Relaxed structures: Pm-3m KZnF3(100) on Pnma CsPbBr3(010)

4 cells of KZnF3(100) on 1 of CsPbBr3(010), with [001] along [001]; the film is strained by +4.5% and −1.6% in the plane and −0.7% along its normal. The learned potential PET-MAD placed the film on the substrate, for up to three pairs of terminations. DFT then relaxed up to 6 Å on each side of the interface, with the rest of the substrate held and the rest of the film rigid, and the same atoms of each slab alone.

The interface (24 Br, 8 Cs, 60 F, 20 K, 8 Pb and 20 Zn atoms), relaxed in r2SCAN+rVV10:
140
Lattice="7.9385 0 0 0 8.429 0 0 0 53.76" pbc="T T F"
Br 0.334 0.029 6.512
Br 3.622 4.257 6.516
Cs 7.91 3.66 6.799
Cs 4.011 7.874 6.799
Br 5.485 1.664 9.118
Br 6.424 5.88 9.121
Pb 3.96 4.213 9.439
Pb 0.011 8.424 9.435
Br 1.503 2.573 9.908
Br 2.468 6.785 9.908
Cs 3.791 0.582 12.47
Br 4.482 4.184 12.47
Cs 0.179 4.796 12.47
Br 7.426 8.398 12.47
Br 1.507 2.561 15.001
Br 2.463 6.776 15.001
Pb 0 0 15.41
Pb 3.969 4.215 15.41
Br 5.476 1.653 15.818
Br 6.432 5.868 15.818
Br 0.513 0.031 18.349
Cs 7.76 3.633 18.349
Br 3.457 4.245 18.349
Cs 4.148 7.847 18.349
Br 5.476 1.653 20.88
Br 6.432 5.868 20.88
Pb 0 0 21.288
Pb 3.969 4.215 21.288
Br 1.507 2.561 21.696
Br 2.463 6.776 21.696
Cs 3.947 0.413 24.183
Cs 0.004 4.625 24.18
Br 7.74 0.059 24.266
Br 4.147 4.274 24.268
Br 1.919 2.303 26.659
Br 5.991 2.295 26.709
Br 2.023 6.517 26.659
Br 5.891 6.511 26.709
Pb 7.92 0.138 27.367
Pb 3.962 4.353 27.366
Zn 1.966 2.266 29.232
Zn 5.944 2.264 29.245
Zn 1.975 6.479 29.232
Zn 5.935 6.478 29.245
F 1.881 0.161 29.288
F 6.036 0.16 29.31
F 3.949 2.342 29.293
F 2.059 4.375 29.288
F 5.843 4.374 29.31
F 7.929 6.558 29.292
F 7.93 2.189 29.354
F 3.95 6.404 29.354
K 3.953 0.159 31.211
F 1.99 2.265 31.239
F 5.919 2.264 31.243
K 7.926 4.371 31.214
F 1.949 6.48 31.24
F 5.96 6.479 31.243
K 7.928 0.154 31.316
K 3.951 4.369 31.316
F 1.982 0.156 33.243
F 5.928 0.156 33.244
Zn 1.971 2.263 33.237
Zn 5.938 2.263 33.239
F 7.924 2.254 33.233
F 1.958 4.371 33.243
F 5.951 4.37 33.244
Zn 1.969 6.478 33.237
F 3.954 6.468 33.233
Zn 5.94 6.478 33.239
F 3.954 2.273 33.252
F 7.924 6.488 33.253
K 3.954 0.156 35.234
K 7.923 0.156 35.234
F 1.97 2.263 35.234
F 5.939 2.263 35.234
K 3.954 4.37 35.234
K 7.923 4.37 35.234
F 1.97 6.477 35.234
F 5.939 6.477 35.234
F 1.97 0.156 37.237
F 5.939 0.156 37.237
Zn 1.97 2.263 37.237
F 3.954 2.263 37.237
Zn 5.939 2.263 37.237
F 7.923 2.263 37.237
F 1.97 4.37 37.237
F 5.939 4.37 37.237
Zn 1.97 6.477 37.237
F 3.954 6.477 37.237
Zn 5.939 6.477 37.237
F 7.923 6.477 37.237
K 3.954 0.156 39.24
K 7.923 0.156 39.24
F 1.97 2.263 39.24
F 5.939 2.263 39.24
K 3.954 4.37 39.24
K 7.923 4.37 39.24
F 1.97 6.477 39.24
F 5.939 6.477 39.24
F 1.97 0.156 41.243
F 5.939 0.156 41.243
Zn 1.97 2.263 41.243
F 3.954 2.263 41.243
Zn 5.939 2.263 41.243
F 7.923 2.263 41.243
F 1.97 4.37 41.243
F 5.939 4.37 41.243
Zn 1.97 6.477 41.243
F 3.954 6.477 41.243
Zn 5.939 6.477 41.243
F 7.923 6.477 41.243
K 3.953 0.151 43.199
K 7.922 0.151 43.199
F 1.968 2.261 43.241
F 5.938 2.261 43.241
K 3.953 4.365 43.199
K 7.922 4.365 43.199
F 1.968 6.475 43.241
F 5.938 6.475 43.241
F 1.967 0.155 45.207
F 5.936 0.155 45.207
F 3.951 2.258 45.202
F 7.921 2.258 45.202
F 1.967 4.37 45.207
F 5.936 4.37 45.207
F 3.951 6.473 45.202
F 7.921 6.473 45.202
Zn 1.966 2.261 45.255
Zn 5.936 2.261 45.255
Zn 1.966 6.476 45.255
Zn 5.936 6.476 45.255
K 3.952 0.152 47.039
K 7.921 0.152 47.039
K 3.952 4.367 47.039
K 7.921 4.367 47.039
F 1.965 2.261 47.227
F 5.934 2.261 47.227
F 1.965 6.475 47.227
F 5.934 6.475 47.227

The strained slab of Pm-3m KZnF3(100) alone (60 F, 20 K and 20 Zn atoms), relaxed in r2SCAN+rVV10:
100
Lattice="7.9385 0 0 0 8.429 0 0 0 32" pbc="T T F"
F 0.036 2.256 6.943
F 3.896 2.255 6.947
F 4.005 6.47 6.945
F 7.866 6.469 6.944
F 1.966 0.065 7.087
F 5.936 0.231 7.087
Zn 1.966 2.256 7.093
Zn 5.936 2.255 7.104
F 5.935 4.28 7.088
F 1.967 4.445 7.087
Zn 1.967 6.47 7.103
Zn 5.936 6.471 7.093
K 3.953 0.149 9.003
K 7.923 0.147 9.005
K 3.952 4.363 9.005
K 7.92 4.363 9.004
F 1.966 2.256 9.057
F 5.938 2.255 9.071
F 1.967 6.47 9.07
F 5.937 6.47 9.057
F 7.923 2.249 11.048
F 3.952 2.264 11.046
F 3.954 6.463 11.046
F 7.922 6.479 11.047
F 5.931 0.148 11.052
F 1.975 0.151 11.051
Zn 1.968 2.256 11.062
Zn 5.938 2.257 11.065
F 1.962 4.362 11.051
F 5.944 4.368 11.051
Zn 1.968 6.471 11.065
Zn 5.938 6.471 11.062
K 3.955 0.15 13.052
K 7.924 0.15 13.052
F 1.97 2.257 13.052
F 5.939 2.257 13.052
K 3.955 4.364 13.052
K 7.924 4.364 13.052
F 1.97 6.471 13.052
F 5.939 6.471 13.052
F 1.97 0.15 15.055
F 5.939 0.15 15.055
Zn 1.97 2.257 15.055
F 3.955 2.257 15.055
Zn 5.939 2.257 15.055
F 7.924 2.257 15.055
F 1.97 4.364 15.055
F 5.939 4.364 15.055
Zn 1.97 6.471 15.055
F 3.955 6.471 15.055
Zn 5.939 6.471 15.055
F 7.924 6.471 15.055
K 3.955 0.15 17.058
K 7.924 0.15 17.058
F 1.97 2.257 17.058
F 5.939 2.257 17.058
K 3.955 4.364 17.058
K 7.924 4.364 17.058
F 1.97 6.471 17.058
F 5.939 6.471 17.058
F 1.97 0.15 19.061
F 5.939 0.15 19.061
Zn 1.97 2.257 19.061
F 3.955 2.257 19.061
Zn 5.939 2.257 19.061
F 7.924 2.257 19.061
F 1.97 4.364 19.061
F 5.939 4.364 19.061
Zn 1.97 6.471 19.061
F 3.955 6.471 19.061
Zn 5.939 6.471 19.061
F 7.924 6.471 19.061
K 3.953 0.145 21.017
K 7.922 0.145 21.017
K 3.953 4.359 21.017
K 7.922 4.359 21.017
F 1.969 2.255 21.059
F 5.938 2.255 21.059
F 1.969 6.469 21.059
F 5.938 6.469 21.059
F 1.967 0.149 23.025
F 5.936 0.149 23.025
F 3.952 2.252 23.02
F 7.921 2.252 23.02
F 1.967 4.364 23.025
F 5.936 4.364 23.025
F 3.952 6.467 23.02
F 7.921 6.467 23.02
Zn 1.967 2.255 23.073
Zn 5.936 2.255 23.073
Zn 1.967 6.47 23.073
Zn 5.936 6.47 23.073
K 3.953 0.146 24.857
K 7.922 0.146 24.857
K 3.953 4.361 24.857
K 7.922 4.361 24.857
F 1.966 2.255 25.045
F 5.935 2.255 25.045
F 1.966 6.469 25.045
F 5.935 6.469 25.045

The interface (24 Br, 8 Cs, 60 F, 20 K, 8 Pb and 20 Zn atoms), relaxed in r2SCAN+rVV10:
140
Lattice="7.9385 0 0 0 8.429 0 0 0 56" pbc="T T F"
Br 1.505 2.503 7.262
Br 2.477 6.724 7.263
Pb 3.928 4.142 7.485
Pb 0.044 8.354 7.485
Br 5.606 1.722 8.044
Br 6.309 5.936 8.05
Br 0.515 0.004 10.311
Br 3.457 4.221 10.315
Cs 7.768 3.653 10.362
Cs 4.153 7.87 10.36
Br 5.476 1.653 12.907
Br 6.432 5.868 12.907
Pb 0 0 13.316
Pb 3.969 4.215 13.316
Br 1.507 2.561 13.724
Br 2.463 6.776 13.724
Cs 3.791 0.582 16.255
Br 4.482 4.184 16.255
Cs 0.179 4.796 16.255
Br 7.426 8.398 16.255
Br 1.507 2.561 18.786
Br 2.463 6.776 18.786
Pb 0 0 19.194
Pb 3.969 4.215 19.194
Br 5.476 1.653 19.602
Br 6.432 5.868 19.602
Br 0.513 0.031 22.133
Cs 7.76 3.633 22.133
Br 3.457 4.245 22.133
Cs 4.148 7.847 22.133
Br 6.385 5.867 24.645
Br 5.473 1.619 24.715
Pb 3.945 4.172 25.082
Pb 0.011 8.389 25.1
Br 2.462 6.736 25.336
Br 1.453 2.566 25.386
Cs 7.84 4.749 27.829
Cs 3.59 0.627 27.869
Br 4.259 4.127 28.095
Br 7.847 8.307 28.127
F 6.532 3.567 30.522
F 2.533 7.777 30.455
F 4.499 1.353 30.627
Zn 4.512 3.647 30.619
F 0.54 5.59 30.635
Zn 0.517 7.831 30.634
F 2.507 3.527 30.762
F 0.558 1.513 30.866
Zn 0.547 3.528 30.867
F 4.51 5.741 30.883
F 6.471 7.741 30.912
Zn 4.501 7.75 30.867
F 4.582 3.514 32.633
K 2.542 1.471 32.692
K 6.465 1.458 32.677
K 2.497 5.665 32.678
K 6.517 5.676 32.699
F 0.665 7.73 32.65
F 0.458 3.635 32.79
F 4.348 7.849 32.792
F 6.493 7.784 34.647
F 0.534 1.454 34.695
F 4.506 1.472 34.734
F 2.528 3.569 34.668
Zn 4.51 3.565 34.686
F 6.48 3.563 34.749
F 0.531 5.682 34.739
F 4.509 5.663 34.693
Zn 0.541 7.78 34.688
Zn 0.532 3.566 34.755
F 2.51 7.779 34.791
Zn 4.497 7.782 34.751
K 2.519 1.46 36.715
K 6.488 1.46 36.715
F 0.534 3.567 36.715
F 4.503 3.567 36.715
K 2.519 5.675 36.715
K 6.488 5.675 36.715
F 0.534 7.782 36.715
F 4.503 7.782 36.715
F 0.534 1.46 38.718
F 4.503 1.46 38.718
Zn 0.534 3.567 38.718
F 2.519 3.567 38.718
Zn 4.503 3.567 38.718
F 6.488 3.567 38.718
F 0.534 5.675 38.718
F 4.503 5.675 38.718
Zn 0.534 7.782 38.718
F 2.519 7.782 38.718
Zn 4.503 7.782 38.718
F 6.488 7.782 38.718
K 2.519 1.46 40.721
K 6.488 1.46 40.721
F 0.534 3.567 40.721
F 4.503 3.567 40.721
K 2.519 5.675 40.721
K 6.488 5.675 40.721
F 0.534 7.782 40.721
F 4.503 7.782 40.721
F 0.534 1.46 42.724
F 4.503 1.46 42.724
Zn 0.534 3.567 42.724
F 2.519 3.567 42.724
Zn 4.503 3.567 42.724
F 6.488 3.567 42.724
F 0.534 5.675 42.724
F 4.503 5.675 42.724
Zn 0.534 7.782 42.724
F 2.519 7.782 42.724
Zn 4.503 7.782 42.724
F 6.488 7.782 42.724
K 2.517 1.456 44.679
K 6.486 1.456 44.679
F 0.533 3.565 44.721
F 4.502 3.565 44.721
K 2.517 5.67 44.679
K 6.486 5.67 44.679
F 0.533 7.78 44.721
F 4.502 7.78 44.721
F 0.531 1.46 46.688
F 4.5 1.46 46.688
Zn 0.531 3.566 46.736
F 2.516 3.563 46.683
Zn 4.5 3.566 46.736
F 6.485 3.563 46.683
F 0.531 5.675 46.688
F 4.5 5.675 46.688
Zn 0.531 7.78 46.736
F 2.516 7.778 46.683
Zn 4.5 7.78 46.736
F 6.485 7.778 46.683
K 2.517 1.457 48.519
K 6.486 1.457 48.519
K 2.517 5.671 48.519
K 6.486 5.671 48.519
F 0.53 3.566 48.707
F 4.499 3.566 48.707
F 0.53 7.78 48.707
F 4.499 7.78 48.707

The interface (24 Br, 8 Cs, 60 F, 20 K, 8 Pb and 20 Zn atoms), relaxed in r2SCAN+rVV10:
140
Lattice="7.9385 0 0 0 8.429 0 0 0 56" pbc="T T F"
Br 0.334 0.029 7.233
Br 3.622 4.257 7.238
Cs 7.91 3.66 7.52
Cs 4.011 7.874 7.52
Br 5.485 1.664 9.839
Br 6.424 5.88 9.842
Pb 3.96 4.213 10.161
Pb 0.011 8.424 10.156
Br 1.503 2.573 10.63
Br 2.468 6.785 10.629
Cs 3.791 0.582 13.192
Br 4.482 4.184 13.192
Cs 0.179 4.796 13.192
Br 7.426 8.398 13.192
Br 1.507 2.561 15.723
Br 2.463 6.776 15.723
Pb 0 0 16.131
Pb 3.969 4.215 16.131
Br 5.476 1.653 16.539
Br 6.432 5.868 16.539
Br 0.513 0.031 19.07
Cs 7.76 3.633 19.07
Br 3.457 4.245 19.07
Cs 4.148 7.847 19.07
Br 5.476 1.653 21.601
Br 6.432 5.868 21.601
Pb 0 0 22.009
Pb 3.969 4.215 22.009
Br 1.507 2.561 22.418
Br 2.463 6.776 22.418
Cs 3.767 0.552 24.917
Cs 0.2 4.761 24.922
Br 7.564 0.023 24.986
Br 4.337 4.245 24.986
Br 1.557 2.597 27.548
Br 2.412 6.815 27.55
Pb 7.89 0.114 27.948
Br 5.415 1.69 27.868
Pb 4.009 4.33 27.948
Br 6.496 5.899 27.879
F 7.929 0.141 30.573
F 3.95 4.358 30.575
F 3.942 0.113 30.748
F 0.029 4.31 30.748
K 1.992 2.234 30.822
K 1.95 6.439 30.822
K 5.977 2.273 30.91
K 5.903 6.5 30.909
F 1.952 0.133 32.7
Zn 3.951 0.138 32.664
F 5.96 0.145 32.712
Zn 7.93 0.136 32.654
F 0.003 2.21 32.719
F 3.96 2.273 32.7
F 1.998 4.349 32.715
Zn 7.937 4.349 32.663
Zn 3.958 4.352 32.654
F 5.928 4.362 32.697
F 3.943 6.426 32.715
F 7.927 6.484 32.695
F 3.958 0.138 34.658
F 7.93 0.126 34.678
K 1.978 2.243 34.694
K 5.947 2.24 34.701
F 3.969 4.345 34.679
F 7.925 4.352 34.657
K 1.976 6.457 34.693
K 5.946 6.456 34.7
F 1.977 0.133 36.664
Zn 3.961 0.133 36.664
F 5.946 0.133 36.664
Zn 7.931 0.133 36.664
F 3.961 2.24 36.664
F 7.931 2.24 36.664
F 1.977 4.347 36.664
Zn 3.961 4.347 36.664
F 5.946 4.347 36.664
Zn 7.931 4.347 36.664
F 3.961 6.455 36.664
F 7.931 6.455 36.664
F 3.961 0.133 38.667
F 7.931 0.133 38.667
K 1.977 2.24 38.667
K 5.946 2.24 38.667
F 3.961 4.347 38.667
F 7.931 4.347 38.667
K 1.977 6.455 38.667
K 5.946 6.455 38.667
F 1.977 0.133 40.671
Zn 3.961 0.133 40.671
F 5.946 0.133 40.671
Zn 7.931 0.133 40.671
F 3.961 2.24 40.671
F 7.931 2.24 40.671
F 1.977 4.347 40.671
Zn 3.961 4.347 40.671
F 5.946 4.347 40.671
Zn 7.931 4.347 40.671
F 3.961 6.455 40.671
F 7.931 6.455 40.671
F 3.961 0.133 42.674
F 7.931 0.133 42.674
K 1.977 2.24 42.674
K 5.946 2.24 42.674
F 3.961 4.347 42.674
F 7.931 4.347 42.674
K 1.977 6.455 42.674
K 5.946 6.455 42.674
F 1.974 0.131 44.671
Zn 3.958 0.134 44.666
F 5.943 0.131 44.671
Zn 7.927 0.134 44.666
F 3.958 2.241 44.666
F 7.927 2.241 44.666
F 1.974 4.346 44.671
Zn 3.958 4.348 44.666
F 5.943 4.346 44.671
Zn 7.927 4.348 44.666
F 3.958 6.456 44.666
F 7.927 6.456 44.666
F 3.958 0.131 46.663
F 7.927 0.131 46.663
K 1.972 2.238 46.726
K 5.941 2.238 46.726
F 3.958 4.346 46.663
F 7.927 4.346 46.663
K 1.972 6.453 46.726
K 5.941 6.453 46.726
Zn 3.955 0.134 48.636
Zn 7.924 0.134 48.636
F 3.954 2.241 48.636
F 7.923 2.241 48.636
Zn 3.955 4.348 48.636
Zn 7.924 4.348 48.636
F 3.954 6.456 48.636
F 7.923 6.456 48.636
F 1.969 0.132 48.763
F 5.938 0.132 48.763
F 1.969 4.346 48.763
F 5.938 4.346 48.763

The strained slab of Pm-3m KZnF3(100) alone (60 F, 20 K and 20 Zn atoms), relaxed in r2SCAN+rVV10:
100
Lattice="7.9385 0 0 0 8.429 0 0 0 32" pbc="T T F"
F 3.959 0.127 6.958
F 7.928 0.127 6.958
F 3.959 4.342 6.958
F 7.928 4.342 6.958
K 1.975 2.233 7.146
K 5.944 2.233 7.146
K 1.975 6.447 7.146
K 5.944 6.447 7.146
Zn 3.96 0.128 8.93
Zn 7.929 0.128 8.93
Zn 3.96 4.342 8.93
Zn 7.929 4.342 8.93
F 1.976 0.125 8.984
F 5.945 0.125 8.984
F 3.96 2.236 8.978
F 7.929 2.236 8.978
F 1.976 4.339 8.984
F 5.945 4.339 8.984
F 3.96 6.451 8.978
F 7.929 6.451 8.978
F 3.962 0.127 10.944
F 7.931 0.127 10.944
F 3.962 4.341 10.944
F 7.931 4.341 10.944
K 1.978 2.234 10.986
K 5.947 2.234 10.986
K 1.978 6.449 10.986
K 5.947 6.449 10.986
F 1.978 0.13 12.943
Zn 3.963 0.13 12.943
F 5.948 0.13 12.943
Zn 7.932 0.13 12.943
F 3.963 2.237 12.943
F 7.932 2.237 12.943
F 1.978 4.344 12.943
Zn 3.963 4.344 12.943
F 5.948 4.344 12.943
Zn 7.932 4.344 12.943
F 3.963 6.451 12.943
F 7.932 6.451 12.943
F 3.963 0.13 14.946
F 7.932 0.13 14.946
K 1.978 2.237 14.946
K 5.948 2.237 14.946
F 3.963 4.344 14.946
F 7.932 4.344 14.946
K 1.978 6.451 14.946
K 5.948 6.451 14.946
F 1.978 0.13 16.949
Zn 3.963 0.13 16.949
F 5.948 0.13 16.949
Zn 7.932 0.13 16.949
F 3.963 2.237 16.949
F 7.932 2.237 16.949
F 1.978 4.344 16.949
Zn 3.963 4.344 16.949
F 5.948 4.344 16.949
Zn 7.932 4.344 16.949
F 3.963 6.451 16.949
F 7.932 6.451 16.949
F 3.963 0.13 18.952
F 7.932 0.13 18.952
K 1.978 2.237 18.952
K 5.948 2.237 18.952
F 3.963 4.344 18.952
F 7.932 4.344 18.952
K 1.978 6.451 18.952
K 5.948 6.451 18.952
F 1.975 0.128 20.95
Zn 3.96 0.13 20.945
F 5.944 0.128 20.95
Zn 7.929 0.13 20.945
F 3.96 2.238 20.945
F 7.929 2.238 20.945
F 1.975 4.342 20.95
Zn 3.96 4.345 20.945
F 5.944 4.342 20.95
Zn 7.929 4.345 20.945
F 3.96 6.452 20.945
F 7.929 6.452 20.945
F 3.96 0.128 22.941
F 7.929 0.128 22.941
F 3.96 4.342 22.941
F 7.929 4.342 22.941
K 1.974 2.235 23.004
K 5.943 2.235 23.004
K 1.974 6.45 23.004
K 5.943 6.45 23.004
Zn 3.956 0.13 24.914
Zn 7.926 0.13 24.914
F 3.956 2.238 24.915
F 7.925 2.238 24.915
Zn 3.956 4.345 24.914
Zn 7.926 4.345 24.914
F 3.956 6.452 24.915
F 7.925 6.452 24.915
F 1.97 0.128 25.042
F 5.94 0.128 25.042
F 1.97 4.343 25.042
F 5.94 4.343 25.042
